Relaxed crystal structures

HfMnNiZn2Ge4 (P4/nmm), relaxed in r2SCAN:
{"group": "P4/nmm", "origin": 2, "cell": {"a": 3.849, "c": 20.023}, "sites": [["Hf", "2c", 0.25, 0.25, 0.1228], ["Mn", "2a", 0.75, 0.25, 0], ["Ni", "2c", 0.25, 0.25, 0.569], ["Zn", "4f", 0.75, 0.25, 0.3546], ["Ge", "2b", 0.75, 0.25, 0.5], ["Ge", "2c", 0.25, 0.25, 0.9146], ["Ge", "4f", 0.75, 0.25, 0.2289]]}

HfMnNiZn2Ge4 (Pmm2), relaxed in r2SCAN:
{"group": "Pmm2", "cell": {"a": 4.042, "b": 4.056, "c": 19.167}, "sites": [["Ge", "1d", 0.5, 0.5, 0], ["Zn", "1a", 0, 0, 0.0125], ["Ni", "1c", 0.5, 0, 0.0731], ["Hf", "1d", 0.5, 0.5, 0.1519], ["Ge", "1a", 0, 0, 0.1518], ["Ni", "1b", 0, 0.5, 0.2274], ["Hf", "1a", 0, 0, 0.3046], ["Ge", "1d", 0.5, 0.5, 0.3106], ["Mn", "1b", 0, 0.5, 0.4099], ["Mn", "1c", 0.5, 0, 0.4063], ["Ge", "1a", 0, 0, 0.5002], ["Zn", "1d", 0.5, 0.5, 0.4974], ["Zn", "1b", 0, 0.5, 0.6076], ["Zn", "1c", 0.5, 0, 0.5925], ["Ge", "1d", 0.5, 0.5, 0.6838], ["Ge", "1c", 0.5, 0, 0.7645], ["Ge", "1a", 0, 0, 0.8394], ["Ge", "1b", 0, 0.5, 0.9148]]}

HfMnNiZn2Ge4 (Cm), relaxed in r2SCAN:
{"group": "Cm", "cell": {"a": 154.534, "b": 4.056, "c": 4.049, "beta": 91.47}, "sites": [["Hf", "2a", 0, 0, 0], ["Hf", "2a", 0.0379, 0, 0.037], ["Hf", "2a", 0.076, 0, 0.0743], ["Hf", "2a", 0.114, 0, 0.1115], ["Hf", "2a", 0.5187, 0, 0.5183], ["Hf", "2a", 0.5569, 0, 0.5557], ["Hf", "2a", 0.595, 0, 0.5929], ["Hf", "2a", 0.6333, 0, 0.6304], ["Mn", "2a", 0.3728, 0, 0.8751], ["Mn", "2a", 0.411, 0, 0.913], ["Mn", "2a", 0.4492, 0, 0.9504], ["Mn", "2a", 0.487, 0, 0.9873], ["Mn", "2a", 0.8729, 0, 0.3754], ["Mn", "2a", 0.911, 0, 0.413], ["Mn", "2a", 0.9492, 0, 0.4504], ["Mn", "2a", 0.9875, 0, 0.4877], ["Ni", "2a", 0.0284, 0, 0.5277], ["Ni", "2a", 0.0665, 0, 0.565], ["Ni", "2a", 0.1046, 0, 0.6023], ["Ni", "2a", 0.1429, 0, 0.6401], ["Ni", "2a", 0.5095, 0, 0.0092], ["Ni", "2a", 0.5474, 0, 0.0464], ["Ni", "2a", 0.5855, 0, 0.0836], ["Ni", "2a", 0.6237, 0, 0.121], ["Zn", "2a", 0.1503, 0, 0.1474], ["Zn", "2a", 0.3123, 0, 0.7911], ["Zn", "2a", 0.3228, 0, 0.2988], ["Zn", "2a", 0.3346, 0, 0.8039], ["Zn", "2a", 0.3455, 0, 0.3093], ["Zn", "2a", 0.3615, 0, 0.3661], ["Zn", "2a", 0.3993, 0, 0.4016], ["Zn", "2a", 0.4375, 0, 0.439], ["Zn", "2a", 0.4756, 0, 0.4761], ["Zn", "2a", 0.8104, 0, 0.2981], ["Zn", "2a", 0.8234, 0, 0.7951], ["Zn", "2a", 0.8347, 0, 0.3005], ["Zn", "2a", 0.8461, 0, 0.8064], ["Zn", "2a", 0.8846, 0, 0.8866], ["Zn", "2a", 0.9228, 0, 0.9244], ["Zn", "2a", 0.961, 0, 0.962], ["Ge", "2a", 0.019, 0, 0.0185], ["Ge", "2a", 0.0569, 0, 0.0557], ["Ge", "2a", 0.095, 0, 0.0929], ["Ge", "2a", 0.1331, 0, 0.1302], ["Ge", "2a", 0.1719, 0, 0.165], ["Ge", "2a", 0.1811, 0, 0.6739], ["Ge", "2a", 0.2084, 0, 0.2006], ["Ge", "2a", 0.2176, 0, 0.7096], ["Ge", "2a", 0.2449, 0, 0.2364], ["Ge", "2a", 0.2541, 0, 0.7453], ["Ge", "2a", 0.2815, 0, 0.2719], ["Ge", "2a", 0.2907, 0, 0.7808], ["Ge", "2a", 0.3832, 0, 0.3852], ["Ge", "2a", 0.4214, 0, 0.4232], ["Ge", "2a", 0.4595, 0, 0.4605], ["Ge", "2a", 0.4989, 0, 0.4989], ["Ge", "2a", 0.5379, 0, 0.537], ["Ge", "2a", 0.576, 0, 0.5743], ["Ge", "2a", 0.6141, 0, 0.6116], ["Ge", "2a", 0.6521, 0, 0.6464], ["Ge", "2a", 0.6626, 0, 0.1547], ["Ge", "2a", 0.6902, 0, 0.6827], ["Ge", "2a", 0.6993, 0, 0.1917], ["Ge", "2a", 0.7267, 0, 0.7185], ["Ge", "2a", 0.7358, 0, 0.2275], ["Ge", "2a", 0.7632, 0, 0.7543], ["Ge", "2a", 0.7724, 0, 0.2633], ["Ge", "2a", 0.8005, 0, 0.7915], ["Ge", "2a", 0.8621, 0, 0.8656], ["Ge", "2a", 0.9006, 0, 0.9028], ["Ge", "2a", 0.9388, 0, 0.9402], ["Ge", "2a", 0.9771, 0, 0.9776]]}

HfMnNiZn2Ge4 (Amm2), relaxed in r2SCAN:
{"group": "Amm2", "cell": {"a": 4.048, "b": 4.056, "c": 155.13}, "sites": [["Ge", "2b", 0.5, 0, 0.5], ["Zn", "2b", 0.5, 0, 0.0079], ["Hf", "2b", 0.5, 0, 0.5192], ["Ge", "2a", 0, 0, 0.0195], ["Ni", "2a", 0, 0, 0.5289], ["Hf", "2a", 0, 0, 0.0385], ["Ge", "2b", 0.5, 0, 0.5383], ["Ni", "2b", 0.5, 0, 0.0478], ["Hf", "2b", 0.5, 0, 0.5574], ["Ge", "2a", 0, 0, 0.0574], ["Ni", "2a", 0, 0, 0.5668], ["Hf", "2a", 0, 0, 0.0763], ["Ge", "2b", 0.5, 0, 0.5763], ["Ni", "2b", 0.5, 0, 0.0858], ["Hf", "2b", 0.5, 0, 0.5953], ["Ge", "2a", 0, 0, 0.0953], ["Ni", "2a", 0, 0, 0.6048], ["Hf", "2a", 0, 0, 0.1143], ["Ge", "2b", 0.5, 0, 0.6143], ["Ni", "2b", 0.5, 0, 0.1237], ["Hf", "2b", 0.5, 0, 0.6332], ["Ge", "2a", 0, 0, 0.1332], ["Ni", "2a", 0, 0, 0.6427], ["Hf", "2a", 0, 0, 0.1522], ["Ge", "2b", 0.5, 0, 0.6524], ["Ni", "2b", 0.5, 0, 0.1619], ["Zn", "2b", 0.5, 0, 0.6708], ["Ge", "2a", 0, 0, 0.1703], ["Zn", "2a", 0, 0, 0.1859], ["Ge", "2b", 0.5, 0, 0.6872], ["Mn", "2b", 0.5, 0, 0.1975], ["Mn", "2a", 0, 0, 0.6977], ["Ge", "2a", 0, 0, 0.2079], ["Zn", "2b", 0.5, 0, 0.7093], ["Zn", "2a", 0, 0, 0.2239], ["Ge", "2b", 0.5, 0, 0.7253], ["Mn", "2b", 0.5, 0, 0.2356], ["Mn", "2a", 0, 0, 0.7356], ["Ge", "2a", 0, 0, 0.246], ["Zn", "2b", 0.5, 0, 0.7473], ["Zn", "2a", 0, 0, 0.262], ["Ge", "2b", 0.5, 0, 0.7633], ["Mn", "2b", 0.5, 0, 0.2737], ["Mn", "2a", 0, 0, 0.7737], ["Ge", "2a", 0, 0, 0.284], ["Zn", "2b", 0.5, 0, 0.7854], ["Zn", "2a", 0, 0, 0.3], ["Ge", "2b", 0.5, 0, 0.8013], ["Mn", "2b", 0.5, 0, 0.3117], ["Mn", "2a", 0, 0, 0.8117], ["Ge", "2a", 0, 0, 0.3223], ["Zn", "2b", 0.5, 0, 0.8231], ["Zn", "2a", 0, 0, 0.3382], ["Zn", "2b", 0.5, 0, 0.8391], ["Zn", "2b", 0.5, 0, 0.3501], ["Zn", "2a", 0, 0, 0.8494], ["Zn", "2a", 0, 0, 0.3606], ["Zn", "2b", 0.5, 0, 0.8621], ["Ge", "2a", 0, 0, 0.8721], ["Ge", "2a", 0, 0, 0.3818], ["Ge", "2b", 0.5, 0, 0.391], ["Ge", "2b", 0.5, 0, 0.9], ["Ge", "2a", 0, 0, 0.9092], ["Ge", "2a", 0, 0, 0.4182], ["Ge", "2b", 0.5, 0, 0.4273], ["Ge", "2b", 0.5, 0, 0.9364], ["Ge", "2a", 0, 0, 0.9455], ["Ge", "2a", 0, 0, 0.4546], ["Ge", "2b", 0.5, 0, 0.4637], ["Ge", "2b", 0.5, 0, 0.9728], ["Ge", "2a", 0, 0, 0.9819], ["Ge", "2a", 0, 0, 0.491]]}

HfMnNiZn2Ge4 (P-4m2), relaxed in r2SCAN:
{"group": "P-4m2", "cell": {"a": 3.864, "c": 19.8}, "sites": [["Ge", "1a", 0, 0, 0], ["Ge", "1b", 0.5, 0.5, 0], ["Hf", "2g", 0, 0.5, 0.8904], ["Ge", "2g", 0, 0.5, 0.1464], ["Ni", "2e", 0, 0, 0.2111], ["Ge", "2g", 0, 0.5, 0.7275], ["Zn", "2g", 0, 0.5, 0.2892], ["Zn", "2g", 0, 0.5, 0.5986], ["Ge", "2g", 0, 0.5, 0.4149], ["Mn", "1c", 0.5, 0.5, 0.5], ["Mn", "1d", 0, 0, 0.5]]}

HfMnNiZn2Ge4 (P-4m2), relaxed in r2SCAN:
{"group": "P-4m2", "cell": {"a": 3.797, "c": 19.941}, "sites": [["Ge", "1a", 0, 0, 0], ["Ge", "1b", 0.5, 0.5, 0], ["Hf", "2g", 0, 0.5, 0.8885], ["Ge", "2g", 0, 0.5, 0.1382], ["Ge", "2g", 0, 0.5, 0.7398], ["Zn", "2g", 0, 0.5, 0.2625], ["Mn", "2e", 0, 0, 0.3498], ["Ni", "2f", 0.5, 0.5, 0.35], ["Ge", "2g", 0, 0.5, 0.4324], ["Zn", "2g", 0, 0.5, 0.5578]]}

MnNiZn2Ge2 (P-4m2), relaxed in r2SCAN:
{"group": "P-4m2", "cell": {"a": 3.845, "c": 5.93}, "sites": [["Mn", "1a", 0, 0, 0], ["Ni", "1b", 0.5, 0.5, 0], ["Ge", "2g", 0, 0.5, 0.2732], ["Zn", "2g", 0, 0.5, 0.6934]]}

HfMnNiZn2Ge4 (Amm2), relaxed in r2SCAN:
{"group": "Amm2", "cell": {"a": 4.051, "b": 4.064, "c": 156.887}, "sites": [["Ge", "2b", 0.5, 0, 0.5], ["Zn", "2b", 0.5, 0, 0.0078], ["Hf", "2b", 0.5, 0, 0.5189], ["Ge", "2a", 0, 0, 0.0193], ["Ni", "2a", 0, 0, 0.5285], ["Hf", "2a", 0, 0, 0.038], ["Ge", "2b", 0.5, 0, 0.5379], ["Ni", "2b", 0.5, 0, 0.0473], ["Hf", "2b", 0.5, 0, 0.5566], ["Ge", "2a", 0, 0, 0.0567], ["Ni", "2a", 0, 0, 0.566], ["Hf", "2a", 0, 0, 0.0754], ["Ge", "2b", 0.5, 0, 0.5754], ["Ni", "2b", 0.5, 0, 0.0847], ["Hf", "2b", 0.5, 0, 0.5941], ["Ge", "2a", 0, 0, 0.0941], ["Ni", "2a", 0, 0, 0.6035], ["Hf", "2a", 0, 0, 0.1128], ["Ge", "2b", 0.5, 0, 0.6129], ["Ni", "2b", 0.5, 0, 0.1222], ["Hf", "2b", 0.5, 0, 0.6316], ["Ge", "2a", 0, 0, 0.1316], ["Ni", "2a", 0, 0, 0.641], ["Hf", "2a", 0, 0, 0.1502], ["Ge", "2b", 0.5, 0, 0.6506], ["Ni", "2b", 0.5, 0, 0.1597], ["Zn", "2b", 0.5, 0, 0.6679], ["Zn", "2a", 0, 0, 0.1686], ["Zn", "2b", 0.5, 0, 0.1785], ["Mn", "2a", 0, 0, 0.6799], ["Zn", "2a", 0, 0, 0.1904], ["Zn", "2b", 0.5, 0, 0.6906], ["Zn", "2b", 0.5, 0, 0.2015], ["Mn", "2a", 0, 0, 0.7014], ["Zn", "2a", 0, 0, 0.2123], ["Zn", "2b", 0.5, 0, 0.7123], ["Zn", "2b", 0.5, 0, 0.2234], ["Mn", "2a", 0, 0, 0.7232], ["Zn", "2a", 0, 0, 0.2342], ["Zn", "2b", 0.5, 0, 0.7343], ["Zn", "2b", 0.5, 0, 0.2447], ["Mn", "2a", 0, 0, 0.7456], ["Ge", "2a", 0, 0, 0.7617], ["Zn", "2b", 0.5, 0, 0.2606], ["Mn", "2a", 0, 0, 0.272], ["Mn", "2b", 0.5, 0, 0.7722], ["Ge", "2b", 0.5, 0, 0.2822], ["Zn", "2a", 0, 0, 0.7839], ["Zn", "2b", 0.5, 0, 0.298], ["Ge", "2a", 0, 0, 0.7997], ["Mn", "2a", 0, 0, 0.3101], ["Mn", "2b", 0.5, 0, 0.8098], ["Ge", "2b", 0.5, 0, 0.3202], ["Ge", "2b", 0.5, 0, 0.8295], ["Ge", "2a", 0, 0, 0.8385], ["Ge", "2a", 0, 0, 0.3475], ["Ge", "2b", 0.5, 0, 0.3565], ["Ge", "2b", 0.5, 0, 0.8654], ["Ge", "2a", 0, 0, 0.8744], ["Ge", "2a", 0, 0, 0.3834], ["Ge", "2b", 0.5, 0, 0.3924], ["Ge", "2b", 0.5, 0, 0.9013], ["Ge", "2a", 0, 0, 0.9103], ["Ge", "2a", 0, 0, 0.4193], ["Ge", "2b", 0.5, 0, 0.4282], ["Ge", "2b", 0.5, 0, 0.9372], ["Ge", "2a", 0, 0, 0.9462], ["Ge", "2a", 0, 0, 0.4551], ["Ge", "2b", 0.5, 0, 0.4641], ["Ge", "2b", 0.5, 0, 0.9731], ["Ge", "2a", 0, 0, 0.9821], ["Ge", "2a", 0, 0, 0.4911]]}

HfMnNiZn2Ge4 (P3m1), relaxed in r2SCAN:
{"group": "P3m1", "cell": {"a": 4.119, "c": 88.509}, "sites": [["Ge", "1a", 0, 0, 0], ["Ni", "1b", "1/3", "2/3", 0.0072], ["Hf", "1c", "2/3", "1/3", 0.0169], ["Ge", "1b", "1/3", "2/3", 0.0361], ["Ni", "1c", "2/3", "1/3", 0.0456], ["Hf", "1a", 0, 0, 0.0549], ["Ge", "1c", "2/3", "1/3", 0.0739], ["Ni", "1a", 0, 0, 0.0834], ["Hf", "1b", "1/3", "2/3", 0.0928], ["Ge", "1a", 0, 0, 0.1118], ["Ni", "1b", "1/3", "2/3", 0.1213], ["Hf", "1c", "2/3", "1/3", 0.1307], ["Ge", "1b", "1/3", "2/3", 0.1497], ["Ni", "1c", "2/3", "1/3", 0.1592], ["Hf", "1a", 0, 0, 0.1686], ["Ge", "1c", "2/3", "1/3", 0.1876], ["Ni", "1a", 0, 0, 0.1972], ["Hf", "1b", "1/3", "2/3", 0.2065], ["Ge", "1a", 0, 0, 0.2255], ["Ni", "1b", "1/3", "2/3", 0.2351], ["Hf", "1c", "2/3", "1/3", 0.2445], ["Ge", "1b", "1/3", "2/3", 0.2635], ["Ni", "1c", "2/3", "1/3", 0.2729], ["Hf", "1a", 0, 0, 0.2823], ["Ge", "1c", "2/3", "1/3", 0.3017], ["Zn", "1a", 0, 0, 0.3129], ["Mn", "1b", "1/3", "2/3", 0.3274], ["Zn", "1c", "2/3", "1/3", 0.3463], ["Zn", "1a", 0, 0, 0.3416], ["Mn", "1b", "1/3", "2/3", 0.3593], ["Zn", "1c", "2/3", "1/3", 0.3762], ["Zn", "1a", 0, 0, 0.3739], ["Mn", "1b", "1/3", "2/3", 0.3908], ["Zn", "1c", "2/3", "1/3", 0.4067], ["Zn", "1a", 0, 0, 0.4054], ["Mn", "1b", "1/3", "2/3", 0.422], ["Zn", "1c", "2/3", "1/3", 0.4381], ["Zn", "1a", 0, 0, 0.4376], ["Mn", "1b", "1/3", "2/3", 0.4532], ["Zn", "1c", "2/3", "1/3", 0.469], ["Zn", "1a", 0, 0, 0.4684], ["Mn", "1b", "1/3", "2/3", 0.4844], ["Zn", "1c", "2/3", "1/3", 0.5005], ["Zn", "1a", 0, 0, 0.4995], ["Mn", "1b", "1/3", "2/3", 0.5159], ["Zn", "1c", "2/3", "1/3", 0.531], ["Zn", "1a", 0, 0, 0.5319], ["Mn", "1b", "1/3", "2/3", 0.5484], ["Zn", "1c", "2/3", "1/3", 0.5608], ["Ge", "1a", 0, 0, 0.5673], ["Ge", "1a", 0, 0, 0.5954], ["Ge", "1c", "2/3", "1/3", 0.6045], ["Ge", "1c", "2/3", "1/3", 0.6326], ["Ge", "1a", 0, 0, 0.6415], ["Ge", "1a", 0, 0, 0.6693], ["Ge", "1b", "1/3", "2/3", 0.6782], ["Ge", "1b", "1/3", "2/3", 0.706], ["Ge", "1c", "2/3", "1/3", 0.7149], ["Ge", "1c", "2/3", "1/3", 0.7427], ["Ge", "1a", 0, 0, 0.7516], ["Ge", "1a", 0, 0, 0.7794], ["Ge", "1b", "1/3", "2/3", 0.7883], ["Ge", "1b", "1/3", "2/3", 0.8161], ["Ge", "1c", "2/3", "1/3", 0.825], ["Ge", "1c", "2/3", "1/3", 0.8528], ["Ge", "1a", 0, 0, 0.8617], ["Ge", "1a", 0, 0, 0.8895], ["Ge", "1b", "1/3", "2/3", 0.8984], ["Ge", "1b", "1/3", "2/3", 0.9263], ["Ge", "1c", "2/3", "1/3", 0.9353], ["Ge", "1c", "2/3", "1/3", 0.9632], ["Ge", "1a", 0, 0, 0.9721]]}

MnZn2 (P6/mmm), relaxed in r2SCAN:
{"group": "P6/mmm", "cell": {"a": 4.235, "c": 2.771}, "sites": [["Mn", "1a", 0, 0, 0], ["Zn", "2d", "1/3", "2/3", 0.5]]}

HfMnNiZn2Ge4 (Cmcm), relaxed in r2SCAN:
{"group": "Cmcm", "cell": {"a": 3.82, "b": 76.489, "c": 3.829}, "sites": [["Hf", "4c", 0, 0.0451, 0.25], ["Hf", "4c", 0, 0.3212, 0.25], ["Mn", "4c", 0, 0.7106, 0.25], ["Mn", "4c", 0, 0.7895, 0.25], ["Ni", "4c", 0, 0.1317, 0.25], ["Ni", "4c", 0, 0.4082, 0.25], ["Zn", "4c", 0, 0.2353, 0.25], ["Zn", "4c", 0, 0.5125, 0.25], ["Zn", "4c", 0, 0.6118, 0.25], ["Zn", "4c", 0, 0.9878, 0.25], ["Ge", "4c", 0, 0.1891, 0.25], ["Ge", "4c", 0, 0.2679, 0.25], ["Ge", "4c", 0, 0.4636, 0.25], ["Ge", "4c", 0, 0.5734, 0.25], ["Ge", "4c", 0, 0.6505, 0.25], ["Ge", "4c", 0, 0.8491, 0.25], ["Ge", "4c", 0, 0.888, 0.25], ["Ge", "4c", 0, 0.9271, 0.25]]}
